Relaxed structures from a DFT study of an O vacancy near the interface of monoclinic HfO2(001) on amorphous SiO2

They can include metastable forms and reference structures, such as a clean host or a free molecule. Learned potentials proposed many of the starting structures, and made any amorphous part.

A reaction's end (H2Hf50O177Si39, charge +2), relaxed in r2SCAN:
268
Lattice="11.4649 0 0 0.1224 11.5557 0 0 0 26.6217" pbc="T T T"
O 0.531 4.074 0.041
O 10.483 1.832 0.096
O 2.882 8.635 0.08
O 7.935 8.84 0.109
O 3.438 11.312 0.085
O 1.174 6.727 0.198
O 6.131 4.153 0.298
O 2.775 2.287 0.508
O 9.645 5.289 0.535
O 0.588 9.304 0.499
O 7.445 0.247 0.621
O 5.467 7 0.741
Hf 5.671 11.395 0.664
Hf 3.556 6.773 0.919
Hf 9.995 9.012 0.959
Hf 0.774 2.228 1.206
Hf 7.746 4.489 1.222
Hf 9.118 0.783 1.387
Hf 4.709 3.184 1.373
Hf 2.398 10.091 1.532
Hf 0.13 5.577 1.566
Hf 6.823 7.987 1.663
O 1.183 0.307 1.776
O 8.295 2.685 1.806
O 3.6 4.898 1.752
O 5.842 9.72 1.884
O 10.632 7.352 2.003
O 5.465 1.448 2.37
O 10.124 10.688 2.399
O 0.905 3.767 2.537
O 7.745 6.159 2.458
O 3.281 8.347 2.561
O 10.808 1.743 2.739
O 8.61 8.665 2.72
O 6.288 4.022 2.819
O 1.659 6.266 2.829
O 3.845 10.962 2.776
O 3.524 2.842 3.229
O 10.322 5.108 3.233
O 8.134 0.553 3.283
O 1.235 9.726 3.265
O 5.881 7.571 3.49
Hf 0.327 11.547 3.639
Hf 7.131 2.285 3.665
Hf 2.611 4.612 3.681
Hf 9.491 6.96 3.691
Hf 4.826 9.34 3.728
Hf 3.965 1.046 4.014
Hf 10.851 3.347 4.137
Hf 1.764 7.927 4.109
Hf 8.664 10.297 4.079
Hf 6.311 5.683 4.152
O 1.929 0.769 4.423
O 8.846 3.029 4.508
O 4.314 5.38 4.482
O 6.648 10.025 4.452
O 11.221 7.546 4.571
O 5.855 1.3 5.04
O 1.298 3.623 5.104
O 8.21 5.915 5.116
O 10.539 10.537 5.05
O 3.638 8.232 5.158
O 11.139 1.457 5.346
O 4.359 10.709 5.344
O 6.584 3.766 5.388
O 2.053 6.066 5.423
O 8.94 8.374 5.374
O 3.587 2.041 5.912
O 1.356 8.979 5.918
O 8.274 11.296 5.931
O 10.488 4.377 5.964
O 5.951 6.582 6.055
Hf 1.586 1.728 6.271
Hf 8.472 4.045 6.326
Hf 10.846 8.613 6.323
Hf 6.273 10.961 6.267
Hf 3.924 6.347 6.356
Hf 9.897 0.408 6.696
Hf 5.311 2.737 6.704
Hf 3.101 9.643 6.723
Hf 0.761 5.055 6.765
Hf 7.7 7.33 6.762
O 8.97 2.231 7.145
O 6.711 9.114 7.094
O 2.149 11.445 7.079
O 4.352 4.518 7.155
O 11.31 6.849 7.245
O 6.205 1.043 7.667
O 1.642 3.354 7.725
O 10.876 10.271 7.654
O 8.57 5.647 7.775
O 3.995 7.949 7.77
O 4.774 10.517 7.922
O 0.095 1.28 7.964
O 7.007 3.621 7.995
O 2.435 5.919 8.048
O 9.341 8.185 8.037
O 8.821 0.075 8.537
O 1.987 9.274 8.51
O 4.259 2.405 8.569
O 11.143 4.699 8.638
O 6.649 7.02 8.688
Hf 7.902 1.865 8.89
Hf 5.677 8.797 8.893
Hf 1.071 11.085 8.866
Hf 3.303 4.189 8.952
Hf 10.221 6.505 9.053
Hf 4.707 0.57 9.268
Hf 9.37 9.818 9.335
Hf 0.13 2.881 9.356
Hf 7.097 5.191 9.41
Hf 2.47 7.531 9.417
O 7.39 9.531 9.724
O 2.705 0.166 9.75
O 9.623 2.422 9.896
O 5.082 4.879 9.863
O 0.52 7.109 9.933
O 11.239 10.094 10.22
O 6.577 0.826 10.261
O 2.019 3.087 10.318
O 8.951 5.363 10.406
O 4.391 7.744 10.414
O 7.308 3.287 10.539
O 5.142 10.213 10.479
O 0.447 0.965 10.553
O 2.803 5.56 10.635
O 9.661 7.913 10.75
O 4.298 1.532 11.119
O 2.095 8.91 11.131
O 8.97 10.912 11.172
O 11.251 3.848 11.273
Hf 2.298 1.256 11.467
O 6.7 6.107 11.538
Hf 9.199 3.643 11.583
Hf 4.713 5.874 11.612
Hf 7.045 10.443 11.583
Hf 11.551 8.247 11.7
Hf 6.13 2.182 11.793
Hf 3.873 9.384 11.798
Hf 10.745 11.499 11.826
Hf 1.53 4.59 12.038
H 3.011 11.09 12.285
Hf 8.391 7.034 12.381
O 7.448 8.749 12.387
O 5.002 3.834 12.495
O 1.47 6.912 12.57
O 2.526 2.899 12.841
O 11.128 9.856 12.771
O 7.152 0.622 12.907
O 9.66 1.538 12.871
O 7.643 3.01 13.031
O 3.997 7.769 13.028
O 5.307 10.529 13.038
O 0.856 0.655 13.119
O 9.345 4.941 13.101
O 10.48 7.084 13.164
O 3.299 5.413 13.276
O 4.726 1.59 13.626
Si 3.974 3.111 13.558
Si 2.72 6.898 13.584
Si 8.242 1.633 13.659
O 0.476 4.817 13.665
Si 10.574 5.604 13.95
Si 5.001 0.057 14.226
O 1.73 9.912 14.279
H 2.686 10.279 14.293
O 8.111 6.969 14.367
Si 0.792 11.434 14.501
O 3.798 11.036 15.005
O 10.773 11.115 15.026
O 3.83 3.512 15.07
O 2.311 7.441 15.074
O 8.143 1.596 15.277
O 6.028 0.205 15.438
O 8.932 9.21 15.517
O 10.408 5.428 15.55
Si 1.618 8.78 15.618
O 1.496 0.453 15.777
Si 8.244 7.727 15.766
O 11.513 8.743 15.828
Si 10.314 9.859 15.987
Si 6.831 1.361 16.251
O 5.962 2.732 16.392
O 6.785 7.873 16.411
Si 2.897 11.189 16.381
Si 4.59 3.611 16.486
O 4.785 5.19 16.728
O 2.434 9.649 16.714
O 9.113 7.033 16.971
Si 10.297 5.937 17.083
O 3.514 0.395 17.549
O 0.226 6.648 17.527
O 10.285 10.393 17.482
O 3.538 3.029 17.554
O 4.589 7.729 17.647
O 7.157 0.79 17.717
Si 6.105 8.322 17.794
Si 4.237 6.16 17.917
O 6.324 9.912 17.867
O 2.657 6.007 18.11
O 10.043 4.793 18.235
Si 3.129 1.743 18.422
O 1.553 1.66 18.706
Si 7.026 11.082 18.737
Si 1.251 6.431 18.765
Si 10.088 10.626 19.072
O 5.036 5.647 19.218
O 6.684 7.695 19.182
O 8.487 10.701 19.346
O 10.748 0.421 19.46
O 1.412 7.802 19.583
O 4.043 1.759 19.723
Si 10.744 4.449 19.697
O 0.674 5.275 19.727
Si 0.411 1.503 19.863
O 11.085 2.897 19.929
O 10.788 9.409 19.876
O 5.945 11.356 19.899
Si 6.18 6.423 20.054
O 7.428 5.457 20.331
Si 0.771 8.969 20.479
O 1.834 10.204 20.451
Si 4.857 0.792 20.731
O 9.834 4.878 20.96
O 1.193 1.061 21.231
O 5.91 1.697 21.534
O 5.474 6.808 21.468
O 3.688 0.037 21.593
Si 8.36 5.021 21.581
Si 2.204 11.29 21.616
O 5.25 4.176 21.966
O 0.582 8.507 22.022
O 7.786 3.6 22.172
Si 6.286 3.001 22.39
Si 5.042 5.679 22.55
O 8.31 6.194 22.721
O 1.708 10.636 23.035
O 3.545 5.8 23.079
Si 0.752 9.339 23.401
O 6.073 2.484 23.919
O 5.998 5.807 23.85
O 10.772 9.794 23.944
Si 7.383 6.588 24.009
O 10.123 0.686 24.319
O 1.694 4.685 24.345
O 7.097 8.15 24.266
O 11.233 2.973 24.402
Si 3.211 5.163 24.539
O 8.273 10.399 24.491
O 3.532 1.416 24.579
O 1.341 8.398 24.578
O 10.689 5.485 24.752
Si 9.802 10.752 24.791
Si 4.806 2.423 24.898
O 4.122 3.875 24.935
Si 0.322 4.349 25.05
Si 11.083 1.601 25.193
O 8.121 6.009 25.342
Si 7.266 9.404 25.289
O 1.118 1.062 25.669
O 3.45 6.218 25.685
O 5.932 10.19 25.712
Si 9.674 6.199 25.779
Si 2.754 1.083 25.965
O 10.132 7.71 26.004
Si 1.382 8.208 26.176
O 5.208 1.816 26.372
O 9.969 10.758 26.415

A reaction's end (H2Hf50O177Si39, charge +2), relaxed in r2SCAN:
268
Lattice="11.4649 0 0 0.1224 11.5557 0 0 0 26.6217" pbc="T T T"
O 0.532 4.081 0.037
O 10.479 1.841 0.087
O 2.881 8.642 0.083
O 7.934 8.851 0.114
O 3.436 11.316 0.092
O 1.176 6.735 0.2
O 6.114 4.159 0.293
O 2.771 2.289 0.508
O 9.648 5.29 0.547
O 0.587 9.309 0.497
O 7.442 0.255 0.617
O 5.468 7.004 0.746
Hf 5.67 11.401 0.653
Hf 3.554 6.779 0.914
Hf 9.993 9.019 0.955
Hf 0.769 2.236 1.198
Hf 7.733 4.5 1.211
Hf 9.116 0.793 1.378
Hf 4.697 3.187 1.365
Hf 2.394 10.095 1.537
Hf 0.129 5.587 1.564
Hf 6.818 8 1.664
O 1.177 0.311 1.774
O 8.285 2.695 1.797
O 3.588 4.904 1.752
O 5.833 9.73 1.887
O 10.63 7.362 2.006
O 5.458 1.455 2.368
O 10.119 10.697 2.395
O 0.901 3.775 2.533
O 7.743 6.167 2.457
O 3.276 8.352 2.57
O 10.8 1.755 2.727
O 8.606 8.673 2.723
O 6.282 4.033 2.814
O 1.651 6.277 2.838
O 3.834 10.964 2.793
O 3.519 2.849 3.227
O 10.325 5.123 3.24
O 8.131 0.562 3.28
O 1.231 9.732 3.276
O 5.879 7.579 3.494
Hf 0.197 -0.001 3.63
Hf 7.124 2.293 3.657
Hf 2.608 4.62 3.675
Hf 9.488 6.969 3.69
Hf 4.82 9.345 3.736
Hf 3.963 1.054 4.012
Hf 10.842 3.355 4.127
Hf 6.312 5.689 4.147
Hf 1.763 7.934 4.118
Hf 8.655 10.305 4.072
O 1.923 0.783 4.416
O 8.837 3.045 4.498
O 4.312 5.389 4.478
O 6.641 10.03 4.457
O 11.218 7.559 4.577
O 5.851 1.304 5.04
O 10.53 10.543 5.044
O 1.29 3.629 5.1
O 8.208 5.921 5.116
O 3.637 8.236 5.172
O 11.129 1.464 5.324
O 6.576 3.771 5.384
O 2.051 6.069 5.426
O 8.932 8.379 5.381
O 4.355 10.708 5.369
O 3.583 2.052 5.907
O 1.359 8.977 5.949
O 8.262 11.296 5.928
O 10.483 4.376 5.969
O 5.952 6.582 6.06
Hf 1.58 1.751 6.247
Hf 8.462 4.057 6.32
Hf 3.93 6.344 6.349
Hf 10.84 8.618 6.324
Hf 6.268 10.955 6.28
Hf 9.88 0.425 6.671
Hf 5.312 2.732 6.699
Hf 3.105 9.642 6.748
Hf 0.751 5.063 6.761
Hf 7.695 7.34 6.77
O 8.944 2.233 7.124
O 6.693 9.111 7.108
O 2.154 11.458 7.065
O 4.346 4.513 7.152
O 11.31 6.859 7.249
O 10.878 10.291 7.64
O 6.197 1.039 7.671
O 1.644 3.368 7.724
O 8.568 5.658 7.777
O 3.998 7.938 7.784
O 0.083 1.319 7.924
O 7 3.626 7.991
O 2.437 5.924 8.043
O 9.349 8.199 8.046
O 4.769 10.507 7.962
O 8.831 0.086 8.524
O 4.25 2.39 8.569
O 11.159 4.726 8.646
O 2.015 9.296 8.584
O 6.647 7.026 8.709
Hf 1.044 11.148 8.804
Hf 7.896 1.871 8.885
Hf 5.674 8.795 8.932
Hf 3.308 4.175 8.95
Hf 10.223 6.517 9.064
Hf 4.697 0.569 9.289
Hf 9.395 9.844 9.33
Hf 0.135 2.899 9.358
Hf 7.097 5.188 9.414
Hf 2.488 7.484 9.39
O 7.405 9.554 9.708
O 2.685 0.132 9.768
O 9.622 2.446 9.864
O 5.077 4.887 9.855
O 0.527 7.165 9.945
O 11.293 10.122 10.204
O 6.575 0.819 10.261
O 2.031 3.08 10.326
O 8.948 5.359 10.399
O 0.439 0.999 10.52
O 7.306 3.28 10.534
O 4.34 7.763 10.46
O 5.159 10.19 10.546
O 2.792 5.551 10.615
O 9.649 7.887 10.774
H 1.813 9.811 10.786
O 4.301 1.521 11.125
O 8.995 10.937 11.134
O 2.089 9.01 11.243
O 11.257 3.853 11.268
Hf 2.295 1.243 11.48
Hf 9.204 3.637 11.578
Hf 4.698 5.861 11.623
O 6.687 6.094 11.553
Hf 7.094 10.464 11.579
Hf 6.141 2.172 11.807
Hf 11.469 8.183 11.779
Hf 10.761 11.526 11.831
Hf 1.548 4.566 12.044
Hf 4.016 9.417 11.992
H 3.098 11.085 12.254
Hf 8.354 7.015 12.416
O 7.427 8.741 12.367
O 4.998 3.822 12.481
O 1.503 6.923 12.527
O 11.01 9.826 12.715
O 9.691 1.599 12.833
O 7.226 0.638 12.89
O 2.538 2.867 12.858
O 0.909 0.53 13.038
O 7.647 3.029 13.028
O 4.028 7.698 13.049
O 9.353 4.932 13.097
O 5.396 10.55 13.074
O 10.471 7.067 13.223
O 3.276 5.38 13.256
O 4.781 1.588 13.634
Si 3.993 3.09 13.567
Si 2.711 6.867 13.605
Si 8.285 1.669 13.662
O 0.489 4.829 13.661
Si 10.57 5.568 13.981
O 1.691 9.783 14.223
Si 5.059 0.068 14.292
O 8.084 6.953 14.381
Si 0.918 11.248 14.432
O 10.853 11.053 14.971
O 3.88 3.529 15.066
O 2.29 7.365 15.082
O 3.938 11.018 15.07
O 8.228 1.659 15.279
O 6.18 0.225 15.41
Si 1.633 8.781 15.537
O 8.979 9.175 15.494
O 10.391 5.359 15.569
O 1.565 0.401 15.681
Si 8.264 7.721 15.782
O 11.536 8.681 15.9
Si 10.372 9.831 15.962
Si 6.918 1.389 16.259
Si 2.93 11.118 16.329
O 6.013 2.739 16.387
O 6.808 7.89 16.426
Si 4.627 3.595 16.495
O 2.459 9.592 16.68
O 4.815 5.17 16.761
O 9.118 6.992 16.974
Si 10.295 5.891 17.103
O 10.268 10.414 17.442
O 3.569 2.974 17.529
O 0.231 6.575 17.538
O 3.459 0.331 17.565
O 7.214 0.805 17.726
O 4.607 7.719 17.652
Si 6.111 8.339 17.801
Si 4.253 6.153 17.934
O 6.327 9.93 17.863
O 2.677 5.977 18.129
O 10.026 4.758 18.262
Si 3.117 1.697 18.396
O 1.54 1.699 18.697
Si 7.054 11.088 18.733
Si 1.261 6.385 18.772
Si 10.103 10.611 19.036
O 5.053 5.662 19.246
O 6.691 7.723 19.196
O 8.506 10.681 19.342
O 10.767 0.397 19.448
O 1.41 7.751 19.602
O 4.025 1.727 19.707
Si 10.745 4.42 19.718
O 0.687 5.224 19.735
O 10.804 9.384 19.831
Si 0.414 1.49 19.855
O 5.981 11.371 19.9
O 11.059 2.865 19.969
Si 6.196 6.45 20.068
O 7.447 5.489 20.35
O 1.848 10.166 20.446
Si 0.772 8.943 20.463
Si 4.856 0.782 20.715
O 9.845 4.874 20.985
O 1.209 1.034 21.214
O 5.882 1.707 21.535
O 5.494 6.83 21.49
O 3.702 0.007 21.584
Si 8.369 5.022 21.594
Si 2.216 11.264 21.598
O 5.248 4.193 21.964
O 0.558 8.505 22.015
O 7.778 3.6 22.168
Si 6.275 3.008 22.381
Si 5.045 5.692 22.552
O 8.319 6.178 22.755
O 1.717 10.622 23.026
O 3.546 5.814 23.078
Si 0.75 9.335 23.389
O 6.063 2.498 23.916
O 5.991 5.804 23.865
Si 7.378 6.578 24.027
O 10.777 9.797 23.95
O 10.12 0.692 24.314
O 1.683 4.719 24.342
O 7.101 8.143 24.278
O 11.247 2.975 24.396
Si 3.206 5.174 24.533
O 8.273 10.4 24.49
O 3.527 1.413 24.579
O 1.338 8.396 24.575
O 10.669 5.479 24.756
Si 9.803 10.756 24.787
Si 4.797 2.428 24.89
O 4.099 3.874 24.936
Si 0.319 4.357 25.045
Si 11.084 1.605 25.185
Si 7.268 9.405 25.287
O 8.104 6.005 25.375
O 1.115 1.063 25.675
O 3.455 6.223 25.685
O 5.932 10.19 25.71
Si 9.665 6.197 25.789
Si 2.751 1.083 25.965
O 10.125 7.708 26.009
Si 1.382 8.215 26.172
O 5.202 1.82 26.367
O 9.966 10.767 26.413

A reaction's end (H2Hf50O177Si39, charge +2), relaxed in r2SCAN:
268
Lattice="11.4649 0 0 0.1224 11.5557 0 0 0 26.6217" pbc="T T T"
O 0.529 4.079 0.031
O 10.486 1.837 0.081
O 2.89 8.643 0.076
O 7.945 8.85 0.1
O 3.443 11.318 0.077
O 1.189 6.729 0.207
O 6.132 4.157 0.283
O 2.778 2.292 0.5
O 9.656 5.295 0.535
O 0.597 9.309 0.497
O 7.452 0.263 0.603
Hf 5.681 11.405 0.643
O 5.483 7.008 0.731
Hf 3.571 6.783 0.908
Hf 10.003 9.021 0.951
Hf 0.778 2.241 1.19
Hf 7.748 4.506 1.204
Hf 9.125 0.794 1.37
Hf 4.712 3.193 1.358
Hf 2.408 10.102 1.523
Hf 0.137 5.584 1.559
O 3.606 4.91 1.742
Hf 6.834 8.002 1.651
O 1.188 0.317 1.763
O 8.305 2.703 1.792
O 5.852 9.736 1.874
O 10.644 7.364 1.998
O 5.476 1.463 2.36
O 7.756 6.176 2.446
O 10.135 10.703 2.39
O 0.917 3.78 2.525
O 3.293 8.362 2.556
O 10.817 1.759 2.728
O 8.621 8.681 2.712
O 6.299 4.042 2.805
O 1.665 6.281 2.828
O 3.853 10.978 2.767
O 3.542 2.862 3.22
O 10.332 5.125 3.229
O 8.141 0.568 3.264
O 1.248 9.744 3.263
O 5.892 7.592 3.478
Hf 0.222 0.011 3.626
Hf 7.148 2.306 3.646
Hf 2.627 4.632 3.668
Hf 9.506 6.978 3.682
Hf 4.839 9.36 3.714
Hf 3.982 1.065 3.998
Hf 10.867 3.364 4.123
Hf 6.326 5.704 4.136
Hf 1.776 7.943 4.099
Hf 8.683 10.317 4.063
O 1.944 0.802 4.404
O 6.666 10.04 4.444
O 8.861 3.042 4.503
O 4.327 5.412 4.464
O 11.233 7.568 4.566
O 5.873 1.327 5.028
O 10.556 10.56 5.038
O 1.312 3.649 5.086
O 8.223 5.939 5.104
O 3.653 8.258 5.15
O 11.158 1.482 5.34
O 4.377 10.732 5.334
O 6.602 3.798 5.371
O 2.068 6.093 5.412
O 8.955 8.401 5.369
O 3.606 2.062 5.901
O 10.504 4.41 5.947
O 1.375 8.988 5.919
O 8.293 11.333 5.908
O 5.966 6.621 6.038
Hf 6.297 10.98 6.247
Hf 1.606 1.755 6.257
Hf 8.49 4.077 6.309
Hf 3.941 6.394 6.335
Hf 10.862 8.64 6.315
Hf 9.914 0.432 6.68
Hf 5.332 2.766 6.678
Hf 0.776 5.085 6.743
Hf 3.114 9.674 6.713
Hf 7.71 7.364 6.752
O 2.137 11.46 7.045
O 9.011 2.269 7.147
O 4.376 4.557 7.119
O 6.74 9.153 7.102
O 11.329 6.881 7.244
O 6.239 1.073 7.649
O 10.897 10.303 7.637
O 1.656 3.389 7.695
O 8.583 5.685 7.757
O 4.014 7.984 7.768
O 4.803 10.548 7.908
O 0.111 1.306 7.973
O 7.031 3.649 7.976
O 2.456 5.964 8.033
O 9.357 8.216 8.038
O 8.823 0.095 8.511
O 4.299 2.45 8.543
O 2.019 9.316 8.521
O 11.146 4.726 8.615
O 6.66 7.059 8.675
Hf 7.932 1.9 8.877
Hf 3.353 4.253 8.908
Hf 5.683 8.832 8.901
Hf 1.082 11.111 8.86
Hf 10.241 6.545 9.048
Hf 4.786 0.604 9.222
Hf 0.129 2.922 9.325
Hf 9.37 9.853 9.326
Hf 7.122 5.229 9.386
Hf 2.489 7.566 9.424
O 2.755 0.265 9.645
O 5.109 4.939 9.832
O 7.388 9.548 9.751
O 9.653 2.414 9.908
O 0.541 7.134 9.939
O 2.042 3.17 10.247
O 11.238 10.134 10.187
O 6.627 0.856 10.256
O 8.982 5.372 10.362
O 4.398 7.809 10.428
O 7.338 3.332 10.52
O 5.125 10.261 10.5
O 0.503 0.989 10.602
O 2.842 5.605 10.616
O 9.684 7.915 10.768
O 4.376 1.604 11.052
O 8.965 10.949 11.143
O 11.288 3.872 11.249
O 2.089 8.956 11.157
Hf 2.415 1.433 11.274
Hf 9.23 3.696 11.55
O 6.735 6.157 11.513
Hf 4.741 5.918 11.604
Hf 7.04 10.474 11.605
Hf 0.091 8.249 11.731
Hf 6.2 2.216 11.802
Hf 10.725 11.513 11.812
Hf 3.858 9.421 11.85
Hf 1.548 4.653 12.032
H 2.887 11.206 12.234
Hf 8.388 7.069 12.428
O 7.467 8.801 12.443
O 5.062 3.897 12.461
O 1.499 6.892 12.549
O 11.051 9.864 12.727
O 2.578 2.934 12.785
O 7.208 0.638 12.894
O 9.743 1.482 12.955
O 7.746 3.008 13.003
O 4.013 7.751 13.006
O 5.245 10.613 13.045
H 1.81 11.517 12.952
O 9.385 4.983 13.057
O 10.497 7.12 13.239
O 0.885 0.492 13.3
O 3.325 5.402 13.259
Si 4.019 3.191 13.53
O 4.834 1.694 13.568
Si 2.738 6.887 13.596
Si 8.299 1.625 13.681
O 0.497 4.831 13.658
Si 10.591 5.608 13.966
Si 4.954 0.154 14.238
O 1.603 9.783 14.327
O 8.028 6.857 14.372
Si 0.737 11.155 14.686
O 3.699 11.394 14.982
O 3.848 3.533 15.052
O 2.317 7.357 15.084
O 10.665 10.935 15.091
O 8.141 1.624 15.289
O 6.05 0.2 15.401
O 10.389 5.339 15.545
Si 1.7 8.759 15.618
O 9.017 8.947 15.564
Si 8.195 7.555 15.809
O 1.325 0.247 15.988
O 0.171 8.704 16.122
Si 10.322 9.686 16.108
Si 6.827 1.344 16.255
O 5.939 2.703 16.411
O 6.741 7.828 16.418
Si 2.9 11.155 16.375
Si 4.566 3.58 16.498
O 2.68 9.558 16.641
O 4.763 5.152 16.78
O 8.965 6.762 17.016
Si 10.233 5.764 17.107
O 3.485 2.974 17.519
O 3.457 0.341 17.61
O 0.128 6.51 17.565
O 10.105 10.28 17.561
O 7.157 0.751 17.711
O 4.566 7.692 17.685
Si 6.079 8.29 17.808
O 6.33 9.874 17.878
Si 4.196 6.131 17.954
O 2.611 5.984 18.119
O 10.02 4.601 18.244
Si 3.076 1.71 18.427
O 1.5 1.678 18.731
Si 1.187 6.345 18.776
Si 6.996 11.064 18.751
Si 10.013 10.578 19.139
O 6.673 7.66 19.188
O 4.982 5.631 19.271
O 10.73 0.357 19.447
O 8.422 10.713 19.452
O 1.298 7.72 19.595
O 3.981 1.774 19.74
Si 10.72 4.348 19.725
O 0.662 5.155 19.731
Si 0.375 1.44 19.884
O 5.877 11.361 19.866
O 11.019 2.807 20.043
O 10.715 9.372 19.961
Si 6.16 6.401 20.067
O 7.402 5.424 20.335
Si 0.711 8.902 20.503
O 1.802 10.114 20.46
Si 4.804 0.787 20.718
O 9.816 4.864 20.962
O 1.161 0.977 21.239
O 5.86 1.679 21.537
O 5.49 6.806 21.494
Si 8.342 4.992 21.579
Si 2.184 11.216 21.606
O 3.782 11.547 21.575
O 5.246 4.172 21.981
O 0.554 8.44 22.05
O 7.774 3.564 22.16
Si 6.27 2.98 22.38
Si 5.043 5.675 22.563
O 8.294 6.158 22.728
O 1.711 10.575 23.04
O 3.541 5.801 23.08
Si 0.743 9.295 23.408
O 6.073 2.474 23.917
O 5.986 5.802 23.876
Si 7.377 6.575 24.015
O 10.772 9.774 23.957
O 10.135 0.68 24.304
O 1.693 4.688 24.343
O 7.109 8.143 24.261
O 11.23 2.976 24.391
Si 3.209 5.163 24.537
O 8.276 10.403 24.482
O 3.533 1.416 24.571
O 1.336 8.362 24.586
O 10.686 5.489 24.745
Si 9.807 10.75 24.783
Si 4.805 2.423 24.889
O 4.118 3.874 24.937
Si 0.318 4.352 25.039
Si 11.087 1.602 25.178
Si 7.273 9.403 25.275
O 8.12 6.009 25.355
O 1.122 1.069 25.662
O 3.455 6.218 25.683
O 5.939 10.189 25.702
Si 9.678 6.203 25.777
Si 2.756 1.087 25.957
O 10.138 7.712 26.005
Si 1.389 8.207 26.181
O 5.208 1.819 26.364
O 9.972 10.767 26.408
